Relaxed surfaces of Mg2NiH4 (C2/c)

Miller indices refer to the conventional cell with roughly a = 14.3 Å, b = 6.4 Å, c = 6.4 Å, beta = 113.4°. A slab's termination, or an adsorbate's site, needn't be the most stable one. Unless it was free, the lattice is the bulk crystal's, which may come from another functional.

A (11-1) slab (32 H, 16 Mg and 8 Ni atoms), relaxed in r2SCAN:
56
Lattice="7.803 0 0 -2.871 7.5695 0 0 0 23.0245" pbc="T T F"
H 2.215 6.353 7.273
H 1.687 2.963 7.597
H -0.376 4.458 7.619
H 5.491 1.123 7.867
H 4.537 6.855 7.93
Mg 6.058 2.995 8.134
Mg 2.925 4.643 8.199
Ni 3.073 7.244 8.285
Mg 0.519 0.991 8.379
Ni 0.606 3.588 8.52
Mg 0.582 6.204 8.486
H 2.388 0.286 8.692
H 4.071 2.989 8.801
H -0.183 2.608 9.385
H 1.242 4.529 9.541
H 5.548 4.827 9.62
H 2.531 6.779 9.636
Mg 4.665 1.087 9.976
Ni 4.563 3.736 10.051
Ni 2.185 0.081 10.236
Mg 4.439 6.366 10.255
H 0.692 0.398 10.468
Mg 2.067 2.73 10.481
H -0.256 6.192 10.554
Mg -0.712 4.189 10.717
H 3.356 4.404 10.754
H 5.386 2.763 10.951
H 2.994 0.988 11.159
H -0.174 2.374 11.866
H 5.237 0.598 12.074
H 4.396 6.527 12.271
Mg 0.661 6.742 12.307
Mg 0.753 0.632 12.543
H 0.205 4.74 12.47
H 2.128 2.963 12.557
Ni 0.635 3.281 12.789
Mg 3.313 4.566 12.77
Mg 5.958 2.275 13.048
Ni 3.189 7.195 12.974
H 5.221 4.153 13.388
H 2.204 6.104 13.405
H -1.293 6.403 13.483
H 3.003 0.754 13.64
H 6.552 0.373 14.223
H 0.431 3.075 14.332
Mg -0.633 4.727 14.538
Ni -0.657 7.343 14.504
Mg 2.301 2.371 14.646
Ni 4.679 3.688 14.74
Mg 4.827 6.288 14.826
Mg 4.565 0.367 14.89
H 3.215 4.076 15.095
H 5.132 2.239 15.157
H 1.133 0.399 15.428
H 0.325 6.474 15.406
H 5.537 4.579 15.752

A (11-1) slab with CO added as an adsorbate (1 C, 32 H, 16 Mg, 8 Ni and 1 O atoms), relaxed in r2SCAN with the first 28 atoms held:
58
Lattice="7.803 0 0 -2.871 7.5695 0 0 0 23.0245" pbc="T T F"
H 2.215 6.353 6.023
H 1.687 2.963 6.347
H -0.376 4.458 6.369
H 5.491 1.123 6.617
H 4.537 6.855 6.68
Mg 6.058 2.995 6.884
Mg 2.925 4.643 6.949
Ni 3.073 7.244 7.035
Mg 0.519 0.991 7.129
Mg 0.582 6.204 7.236
Ni 0.606 3.588 7.27
H 2.388 0.286 7.442
H 4.071 2.989 7.551
H -0.183 2.608 8.135
H 1.242 4.529 8.291
H 5.548 4.827 8.37
H 2.531 6.779 8.386
Mg 4.665 1.087 8.726
Ni 4.563 3.736 8.801
Ni 2.185 0.081 8.986
Mg 4.439 6.366 9.005
H 0.692 0.398 9.218
Mg 2.067 2.73 9.231
H -0.256 6.192 9.304
Mg -0.712 4.189 9.467
H 3.356 4.404 9.504
H 5.386 2.763 9.701
H 2.994 0.988 9.909
H -0.186 2.379 10.632
H 5.235 0.587 10.801
H 4.395 6.518 11.018
Mg 0.666 6.76 11.058
H 0.235 4.744 11.213
Mg 0.752 0.639 11.295
H 2.136 2.954 11.304
Ni 0.645 3.28 11.541
Mg 3.3 4.581 11.515
Ni 3.193 7.196 11.714
Mg 5.93 2.265 11.803
H 5.218 4.168 12.125
H 2.207 6.13 12.196
H -1.282 6.42 12.215
H 3.062 0.736 12.434
H 6.581 0.412 12.926
H 0.463 3.082 13.089
Mg -0.629 4.721 13.273
Ni -0.651 7.338 13.259
Mg 2.344 2.362 13.382
Ni 4.678 3.725 13.485
Mg 4.835 6.302 13.564
Mg 4.606 0.252 13.712
H 5.067 2.229 13.767
H 3.212 4.095 13.849
H 1.133 0.387 14.184
H 0.28 6.412 14.158
H 5.557 4.572 14.509
C 5.442 0.573 15.815
O 5.756 0.883 16.853

A (11-1) slab (32 H, 16 Mg and 8 Ni atoms), relaxed in HSE06+D4 with the first 28 atoms held:
56
Lattice="7.803 0 0 -2.871 7.5695 0 0 0 23.0245" pbc="T T F"
H 2.215 6.353 6.023
H 1.687 2.963 6.347
H -0.376 4.458 6.369
H 5.491 1.123 6.617
H 4.537 6.855 6.68
Mg 6.058 2.995 6.884
Mg 2.925 4.643 6.949
Ni 3.073 7.244 7.035
Mg 0.519 0.991 7.129
Mg 0.582 6.204 7.236
Ni 0.606 3.588 7.27
H 2.388 0.286 7.442
H 4.071 2.989 7.551
H -0.183 2.608 8.135
H 1.242 4.529 8.291
H 5.548 4.827 8.37
H 2.531 6.779 8.386
Mg 4.665 1.087 8.726
Ni 4.563 3.736 8.801
Ni 2.185 0.081 8.986
Mg 4.439 6.366 9.005
H 0.692 0.398 9.218
Mg 2.067 2.73 9.231
H -0.256 6.192 9.304
Mg -0.712 4.189 9.467
H 3.356 4.404 9.504
H 5.386 2.763 9.701
H 2.994 0.988 9.909
H -0.166 2.348 10.573
H 5.242 0.604 10.793
H 4.434 6.5 10.997
Mg 0.684 6.73 11.006
H 0.221 4.728 11.177
Mg 0.772 0.627 11.256
H 2.148 2.941 11.274
Ni 0.645 3.261 11.505
Mg 3.324 4.554 11.476
Mg 5.967 2.269 11.745
Ni 3.208 7.181 11.671
H 5.251 4.161 12.052
H 2.215 6.084 12.103
H -1.267 6.392 12.145
H 3.029 0.762 12.309
H 6.573 0.353 12.935
H 0.433 3.054 13.057
Mg -0.61 4.721 13.222
Ni -0.631 7.337 13.177
Mg 2.318 2.361 13.334
Ni 4.699 3.688 13.413
Mg 4.858 6.277 13.486
Mg 4.583 0.349 13.562
H 3.219 4.074 13.744
H 5.122 2.217 13.827
H 1.144 0.407 14.087
H 0.357 6.462 14.084
H 5.565 4.595 14.423

A (11-1) slab with CO added as an adsorbate (1 C, 32 H, 16 Mg, 8 Ni and 1 O atoms), relaxed in HSE06+D4 with the first 28 atoms held:
58
Lattice="7.803 0 0 -2.871 7.5695 0 0 0 23.0245" pbc="T T F"
H 2.215 6.353 6.023
H 1.687 2.963 6.347
H -0.376 4.458 6.369
H 5.491 1.123 6.617
H 4.537 6.855 6.68
Mg 6.058 2.995 6.884
Mg 2.925 4.643 6.949
Ni 3.073 7.244 7.035
Mg 0.519 0.991 7.129
Mg 0.582 6.204 7.236
Ni 0.606 3.588 7.27
H 2.388 0.286 7.442
H 4.071 2.989 7.551
H -0.183 2.608 8.135
H 1.242 4.529 8.291
H 5.548 4.827 8.37
H 2.531 6.779 8.386
Mg 4.665 1.087 8.726
Ni 4.563 3.736 8.801
Ni 2.185 0.081 8.986
Mg 4.439 6.366 9.005
H 0.692 0.398 9.218
Mg 2.067 2.73 9.231
H -0.256 6.192 9.304
Mg -0.712 4.189 9.467
H 3.356 4.404 9.504
H 5.386 2.763 9.701
H 2.994 0.988 9.909
H -0.178 2.353 10.588
H 5.242 0.59 10.765
H 4.433 6.492 10.997
Mg 0.688 6.744 11.005
H 0.249 4.73 11.173
Mg 0.772 0.634 11.258
H 2.157 2.931 11.272
Ni 0.657 3.258 11.507
Mg 3.312 4.567 11.471
Mg 5.941 2.258 11.746
Ni 3.211 7.183 11.662
H 5.25 4.175 12.039
H 2.218 6.106 12.141
H -1.257 6.406 12.128
H 3.081 0.742 12.349
H 6.602 0.395 12.887
H 0.464 3.057 13.063
Mg -0.605 4.711 13.209
Ni -0.626 7.33 13.183
Mg 2.361 2.353 13.319
Ni 4.699 3.719 13.408
Mg 4.868 6.282 13.464
Mg 4.619 0.242 13.622
H 5.069 2.211 13.712
H 3.22 4.09 13.752
H 1.143 0.388 14.097
H 0.316 6.402 14.087
H 5.583 4.583 14.431
C 5.468 0.593 15.744
O 5.822 0.929 16.752
